Relaxed crystal structures

Ti3Cu (P4/mmm), relaxed in r2SCAN:
{"group": "P4/mmm", "cell": {"a": 4.352, "c": 3.382}, "sites": [["Cu", "1a", 0, 0, 0], ["Ti", "1c", 0.5, 0.5, 0], ["Ti", "2e", 0, 0.5, 0.5]]}

Os2TiAl (Fm-3m), relaxed in r2SCAN:
{"group": "Fm-3m", "cell": {"a": 6.085}, "sites": [["Ti", "4a", 0, 0, 0], ["Al", "4b", 0.5, 0.5, 0.5], ["Os", "8c", 0.25, 0.25, 0.25]]}

Ti2MoIr (Fm-3m), relaxed in r2SCAN:
{"group": "Fm-3m", "cell": {"a": 6.22}, "sites": [["Mo", "4a", 0, 0, 0], ["Ir", "4b", 0.5, 0.5, 0.5], ["Ti", "8c", 0.25, 0.25, 0.25]]}

Ti2TaPd (P4/mmm), relaxed in r2SCAN:
{"group": "P4/mmm", "cell": {"a": 3.164, "c": 6.554}, "sites": [["Pd", "1a", 0, 0, 0], ["Ta", "1b", 0, 0, 0.5], ["Ti", "2h", 0.5, 0.5, 0.2459]]}

Ti3Cu (P4/mmm), relaxed in r2SCAN:
{"group": "P4/mmm", "cell": {"a": 2.885, "c": 7.535}, "sites": [["Cu", "1a", 0, 0, 0], ["Ti", "1b", 0, 0, 0.5], ["Ti", "2h", 0.5, 0.5, 0.233]]}

Ti4Mo3Zn (Im-3m), relaxed in r2SCAN:
{"group": "Im-3m", "cell": {"a": 6.287}, "sites": [["Zn", "2a", 0, 0, 0], ["Mo", "6b", 0, 0.5, 0.5], ["Ti", "8c", 0.25, 0.25, 0.25]]}

Ti4Ir3Al (Im-3m), relaxed in PBE:
{"group": "Im-3m", "cell": {"a": 6.264}, "sites": [["Al", "2a", 0, 0, 0], ["Ir", "6b", 0, 0.5, 0.5], ["Ti", "8c", 0.25, 0.25, 0.25]]}

Ti4Mo3Zn (Im-3m), relaxed in PBE:
{"group": "Im-3m", "cell": {"a": 6.314}, "sites": [["Zn", "2a", 0, 0, 0], ["Mo", "6b", 0, 0.5, 0.5], ["Ti", "8c", 0.25, 0.25, 0.25]]}

Ti5Re2Zn (P4/mmm), relaxed in r2SCAN:
{"group": "P4/mmm", "cell": {"a": 4.44, "c": 6.305}, "sites": [["Zn", "1a", 0, 0, 0], ["Re", "1c", 0.5, 0.5, 0], ["Re", "1b", 0, 0, 0.5], ["Ti", "1d", 0.5, 0.5, 0.5], ["Ti", "4i", 0, 0.5, 0.2494]]}

Ti5Re2Zn (P4/mmm), relaxed in r2SCAN:
{"group": "P4/mmm", "cell": {"a": 3.15, "c": 12.704}, "sites": [["Zn", "1a", 0, 0, 0], ["Ti", "2h", 0.5, 0.5, 0.1263], ["Re", "2g", 0, 0, 0.2401], ["Ti", "2h", 0.5, 0.5, 0.3563], ["Ti", "1b", 0, 0, 0.5]]}

Ti4Mo3Zn (P4/mmm), relaxed in r2SCAN:
{"group": "P4/mmm", "cell": {"a": 3.194, "c": 12.323}, "sites": [["Zn", "1a", 0, 0, 0], ["Ti", "2h", 0.5, 0.5, 0.1306], ["Mo", "2g", 0, 0, 0.2455], ["Ti", "2h", 0.5, 0.5, 0.3726], ["Mo", "1b", 0, 0, 0.5]]}

Ti5Tc2Zn (P4/mmm), relaxed in r2SCAN:
{"group": "P4/mmm", "cell": {"a": 3.137, "c": 12.706}, "sites": [["Zn", "1a", 0, 0, 0], ["Ti", "2h", 0.5, 0.5, 0.1268], ["Tc", "2g", 0, 0, 0.2395], ["Ti", "2h", 0.5, 0.5, 0.3554], ["Ti", "1b", 0, 0, 0.5]]}

Zr2Ti3Tc2Zn (P4/mmm), relaxed in r2SCAN:
{"group": "P4/mmm", "cell": {"a": 3.223, "c": 13.189}, "sites": [["Zn", "1a", 0, 0, 0], ["Zr", "2h", 0.5, 0.5, 0.1329], ["Tc", "2g", 0, 0, 0.2583], ["Ti", "2h", 0.5, 0.5, 0.3632], ["Ti", "1b", 0, 0, 0.5]]}

Ti4Mo3Zn (R-3m), relaxed in r2SCAN:
{"group": "R-3m", "cell": {"a": 4.441, "c": 22.329}, "sites": [["Zn", "3a", 0, 0, 0], ["Mo", "6c", 0, 0, 0.1246], ["Ti", "6c", 0, 0, 0.2494], ["Ti", "6c", 0, 0, 0.3776], ["Mo", "3b", 0, 0, 0.5]]}

Ti4Mo2TcCu (P4/mmm), relaxed in PBE:
{"group": "P4/mmm", "cell": {"a": 3.161, "c": 12.315}, "sites": [["Cu", "1a", 0, 0, 0], ["Ti", "2h", 0.5, 0.5, 0.1279], ["Mo", "2g", 0, 0, 0.2446], ["Ti", "2h", 0.5, 0.5, 0.3765], ["Tc", "1b", 0, 0, 0.5]]}

Ti4Mo3Zn (P4mm), relaxed in PBE:
{"group": "P4mm", "cell": {"a": 3.185, "c": 12.667}, "sites": [["Zn", "1a", 0, 0, 0], ["Ti", "1b", 0.5, 0.5, 0.1238], ["Mo", "1a", 0, 0, 0.2488], ["Mo", "1b", 0.5, 0.5, 0.3677], ["Ti", "1a", 0, 0, 0.4946], ["Ti", "1b", 0.5, 0.5, 0.6392], ["Mo", "1a", 0, 0, 0.7544], ["Ti", "1b", 0.5, 0.5, 0.871]]}

Ti4Mo3Zn (P4mm), relaxed in r2SCAN:
{"group": "P4mm", "cell": {"a": 3.175, "c": 12.65}, "sites": [["Zn", "1a", 0, 0, 0], ["Ti", "1b", 0.5, 0.5, 0.1233], ["Mo", "1a", 0, 0, 0.2479], ["Mo", "1b", 0.5, 0.5, 0.3664], ["Ti", "1a", 0, 0, 0.4926], ["Ti", "1b", 0.5, 0.5, 0.6403], ["Mo", "1a", 0, 0, 0.7556], ["Ti", "1b", 0.5, 0.5, 0.8723]]}

Ti4Mo2TcAg (P4mm), relaxed in PBE:
{"group": "P4mm", "cell": {"a": 3.171, "c": 12.818}, "sites": [["Ag", "1a", 0, 0, 0], ["Ti", "1b", 0.5, 0.5, 0.1426], ["Tc", "1a", 0, 0, 0.2485], ["Ti", "1b", 0.5, 0.5, 0.3729], ["Mo", "1a", 0, 0, 0.4964], ["Ti", "1b", 0.5, 0.5, 0.6207], ["Mo", "1a", 0, 0, 0.7454], ["Ti", "1b", 0.5, 0.5, 0.8562]]}

Ti3Ta2Mo2Zn (P4/mmm), relaxed in r2SCAN:
{"group": "P4/mmm", "cell": {"a": 3.218, "c": 12.668}, "sites": [["Zn", "1a", 0, 0, 0], ["Ti", "2h", 0.5, 0.5, 0.1243], ["Mo", "2g", 0, 0, 0.2407], ["Ta", "2h", 0.5, 0.5, 0.3605], ["Ti", "1b", 0, 0, 0.5]]}
